Relaxed structures: Cc Ga2Se3(010) on I4mm BaSrTi2O6(100) [perovskite (110)]

2 cells of Ga2Se3(010) on 2 of BaSrTi2O6(100), with [101] along [001]; the film is strained by +2.9% and +2.0% in the plane and −1.2% along its normal. The learned potential PET-MAD placed the film on the substrate, for up to three pairs of terminations. DFT then relaxed up to 6 Å on each side of the interface, with the rest of the substrate held and the rest of the film rigid, and the same atoms of each slab alone.

The interface (14 Ba, 32 Ga, 84 O, 48 Se, 14 Sr and 28 Ti atoms), relaxed in r2SCAN+rVV10:
220
Lattice="0 7.928 0 -11.1542 0 0 0 0 56" pbc="T T F"
O -9.947 2.054 6.848
O -4.37 2.054 6.848
O -6.817 5.779 6.847
O -1.24 5.779 6.847
Ba -5.58 7.88 7.77
Ba -0.003 7.88 7.77
O -8.384 7.865 7.892
O -2.807 7.865 7.892
Ti -8.642 1.963 8.008
Ti -3.065 1.963 8.008
O -8.35 3.895 8.007
Sr -5.607 3.917 8.018
O -2.773 3.895 8.007
Sr -0.029 3.917 8.018
Ti -8.114 5.895 8.015
Ti -2.537 5.895 8.015
O -6.813 1.905 9.222
O -1.236 1.905 9.222
O -9.941 5.858 9.202
O -4.364 5.858 9.202
O -9.657 1.866 9.497
O -4.08 1.866 9.497
O -7.092 5.955 9.502
O -1.515 5.955 9.502
Ti -5.639 1.982 10.732
Ti -0.062 1.982 10.732
O -5.588 3.871 10.729
O -0.011 3.871 10.729
Ti -11.102 5.98 10.729
Ti -5.525 5.98 10.729
O -11.138 7.843 10.74
O -5.561 7.843 10.74
Ba -8.38 3.931 10.773
Ba -2.803 3.931 10.773
Sr -8.358 7.917 10.764
Sr -2.781 7.917 10.764
O -9.756 1.908 12.135
O -6.975 1.908 12.135
O -4.179 1.908 12.135
O -1.398 1.908 12.135
O -9.764 5.872 12.142
O -6.968 5.872 12.142
O -4.186 5.872 12.142
O -1.391 5.872 12.142
Ti -8.366 1.984 13.533
Ti -2.788 1.984 13.533
O -8.366 3.88 13.533
O -2.788 3.88 13.533
Sr -5.577 3.954 13.533
Sr 0 3.954 13.533
Ti -8.366 5.948 13.533
Ti -2.788 5.948 13.533
O -8.366 7.844 13.533
O -2.788 7.844 13.533
Ba -5.577 7.895 13.533
Ba 0 7.895 13.533
O -9.756 1.908 14.931
O -6.975 1.908 14.931
O -4.179 1.908 14.931
O -1.398 1.908 14.931
O -9.764 5.872 14.924
O -6.968 5.872 14.924
O -4.186 5.872 14.924
O -1.391 5.872 14.924
Ti -5.577 1.984 16.321
Ti 0 1.984 16.321
Ba -8.366 3.931 16.321
O -5.577 3.88 16.321
Ba -2.788 3.931 16.321
O 0 3.88 16.321
Ti -5.577 5.948 16.321
Ti 0 5.948 16.321
O -5.577 7.844 16.321
O 0 7.844 16.321
Sr -8.366 7.918 16.321
Sr -2.788 7.918 16.321
O -9.756 1.908 17.712
O -6.975 1.908 17.712
O -4.179 1.908 17.712
O -1.398 1.908 17.712
O -9.764 5.872 17.719
O -6.968 5.872 17.719
O -4.186 5.872 17.719
O -1.391 5.872 17.719
Ti -8.366 1.984 19.11
Ti -2.788 1.984 19.11
O -8.366 3.88 19.11
O -2.788 3.88 19.11
Sr -5.577 3.954 19.11
Sr 0 3.954 19.11
Ti -8.366 5.948 19.11
Ti -2.788 5.948 19.11
O -8.366 7.844 19.11
O -2.788 7.844 19.11
Ba -5.577 7.895 19.11
Ba 0 7.895 19.11
O -4.198 5.861 20.445
O -6.916 1.921 20.453
O -4.143 1.88 20.535
O -1.394 1.904 20.516
O -9.76 5.87 20.463
O -1.405 5.894 20.546
O -9.692 1.889 20.551
O -6.986 5.894 20.567
Ti -5.581 2.015 21.825
O -5.545 3.862 21.841
O -11.128 3.88 21.865
Ba -8.348 3.924 21.868
Ba -2.758 3.913 21.879
Ti -5.58 5.976 21.93
Ti -0.041 5.959 21.879
O -11.128 7.85 21.901
O -5.559 7.835 21.917
Sr -8.374 7.92 21.868
Sr -2.776 7.92 21.905
Ti -11.135 1.969 21.963
O -6.998 1.887 23.13
O -4 5.922 23.095
O -9.635 5.904 23.186
O -9.87 1.937 23.408
O -1.344 1.904 23.359
O -4.22 1.951 23.363
O -1.133 5.857 23.411
O -6.755 5.81 23.49
Sr -11.091 3.967 24.548
Ti -8.115 1.96 24.592
Ti -2.903 1.977 24.616
O -8.337 3.903 24.608
O -2.585 3.883 24.626
Ti -8.46 5.909 24.55
Ti -2.957 5.893 24.609
O -8.327 7.837 24.565
O -2.665 7.846 24.606
Ba -11.124 7.886 24.767
Ba -5.537 7.885 24.902
Sr -5.565 3.853 24.986
O -4.236 5.767 25.736
O -6.936 1.949 25.824
O -9.628 5.83 25.969
O -3.877 1.933 26.146
Se -0.212 3.629 27.65
Ga -10.146 5.682 27.782
Ga -4.579 1.813 27.907
Se -0.184 7.753 27.927
Se -5.585 7.588 28.027
Se -5.587 3.964 28.083
Se -8.604 1.723 29.646
Ga -1.453 3.693 29.745
Se -8.62 5.731 29.715
Se -2.983 5.684 29.664
Se -2.985 1.777 29.808
Ga -7.196 3.73 29.78
Ga -1.603 7.688 29.824
Ga -7.064 7.707 29.855
Ga -10.046 1.884 31.656
Se -0.135 3.861 31.678
Ga -4.484 5.818 31.653
Se -5.743 3.657 31.752
Se -0.124 7.647 31.759
Se -5.826 7.728 31.852
Se -8.505 1.687 33.566
Se -2.972 1.857 33.589
Ga -7.277 3.847 33.647
Se -2.928 5.651 33.566
Se -8.549 5.821 33.589
Ga -1.7 7.811 33.647
Se -0.239 3.715 35.442
Se -5.816 7.679 35.442
Ga -4.329 1.732 35.501
Ga -9.906 5.696 35.501
Ga -9.902 1.73 35.581
Se -5.819 3.718 35.639
Ga -4.325 5.694 35.581
Se -0.242 7.682 35.639
Ga -1.697 3.847 37.434
Ga -7.274 7.811 37.434
Se -2.931 1.688 37.514
Se -8.545 1.857 37.492
Se -8.508 5.652 37.514
Se -2.968 5.821 37.492
Se -0.14 3.669 39.331
Se -5.717 7.633 39.331
Ga -4.489 1.865 39.412
Se -5.761 3.839 39.354
Ga -10.066 5.829 39.412
Se -0.184 7.803 39.354
Se -8.604 1.733 41.207
Se -3.027 5.697 41.207
Ga -7.117 3.714 41.266
Ga -1.537 3.712 41.346
Ga -7.114 7.676 41.346
Ga -1.54 7.678 41.266
Se -3.03 1.736 41.404
Se -8.607 5.7 41.404
Ga -10.063 1.865 43.199
Ga -4.486 5.829 43.199
Se -5.719 3.67 43.279
Se -0.179 3.839 43.257
Se -0.142 7.634 43.279
Se -5.756 7.803 43.257
Se -8.498 1.691 45.087
Se -2.997 1.833 45.106
Se -2.921 5.655 45.087
Se -8.573 5.797 45.106
Ga -7.261 3.859 45.201
Ga -1.684 7.823 45.201
Se -0.188 3.697 46.949
Se -5.764 7.661 46.949
Ga -9.918 1.698 47.088
Ga -4.254 1.716 47.095
Ga -9.831 5.68 47.095
Ga -4.34 5.662 47.088
Se -5.801 3.694 47.183
Se -0.224 7.658 47.183
Ga -2.016 3.67 48.51
Ga -7.593 7.634 48.51
Se -8.484 1.802 48.968
Se -2.907 5.766 48.968
Se -3.013 1.68 49.129
Se -8.591 5.644 49.129

The strained slab of Cc Ga2Se3(010) alone (32 Ga and 48 Se atoms), relaxed in r2SCAN+rVV10:
80
Lattice="0 7.928 0 -11.1542 0 0 0 0 34.56" pbc="T T F"
Se -0.193 3.651 6.573
Se -5.768 7.614 6.573
Se -5.666 3.771 6.728
Se -0.09 7.735 6.729
Ga -4.775 1.677 7.193
Ga -10.351 5.642 7.194
Se -8.559 1.697 8.517
Se -2.985 5.662 8.516
Ga -7.1 3.668 8.609
Ga -1.431 3.686 8.612
Ga -7.006 7.648 8.612
Ga -1.525 7.632 8.611
Se -2.945 1.706 8.754
Se -8.519 5.67 8.753
Ga -10.012 1.866 10.504
Ga -4.436 5.829 10.505
Se -5.68 3.664 10.61
Se -0.173 3.803 10.602
Se -0.102 7.63 10.611
Se -5.751 7.766 10.605
Se -8.47 1.682 12.424
Se -2.937 1.852 12.447
Se -2.893 5.646 12.424
Se -8.514 5.816 12.447
Ga -7.242 3.842 12.505
Ga -1.665 7.806 12.505
Se -0.203 3.71 14.3
Se -5.78 7.674 14.3
Ga -9.867 1.725 14.439
Ga -4.293 1.727 14.358
Ga -9.87 5.691 14.358
Ga -4.29 5.689 14.439
Se -5.784 3.713 14.497
Se -0.206 7.677 14.497
Se -8.509 1.852 16.349
Ga -1.662 3.842 16.291
Se -2.932 5.816 16.349
Ga -7.239 7.806 16.291
Se -2.895 1.683 16.372
Se -8.473 5.647 16.372
Se -0.104 3.664 18.189
Se -5.725 3.834 18.212
Se -5.682 7.628 18.189
Se -0.148 7.798 18.212
Ga -4.454 1.86 18.27
Ga -10.031 5.824 18.27
Se -8.569 1.728 20.065
Ga -7.082 3.709 20.124
Se -2.992 5.692 20.065
Ga -1.505 7.673 20.124
Ga -1.501 3.707 20.204
Ga -7.079 7.671 20.204
Se -2.995 1.731 20.262
Se -8.572 5.695 20.262
Ga -10.027 1.86 22.056
Se -5.684 3.665 22.137
Se -0.144 3.834 22.115
Ga -4.45 5.824 22.056
Se -0.107 7.629 22.137
Se -5.721 7.798 22.115
Se -8.463 1.685 23.944
Se -2.885 5.649 23.944
Se -2.961 1.828 23.963
Se -8.538 5.792 23.963
Ga -7.226 3.853 24.059
Ga -1.649 7.817 24.059
Se -0.152 3.691 25.806
Se -5.729 7.655 25.806
Ga -9.882 1.693 25.946
Ga -4.305 5.657 25.946
Ga -4.218 1.711 25.953
Se -5.765 3.689 26.041
Ga -9.796 5.675 25.953
Se -0.188 7.653 26.041
Ga -1.981 3.665 27.368
Ga -7.558 7.629 27.368
Se -8.449 1.796 27.826
Se -2.872 5.76 27.826
Se -2.978 1.675 27.987
Se -8.555 5.639 27.987
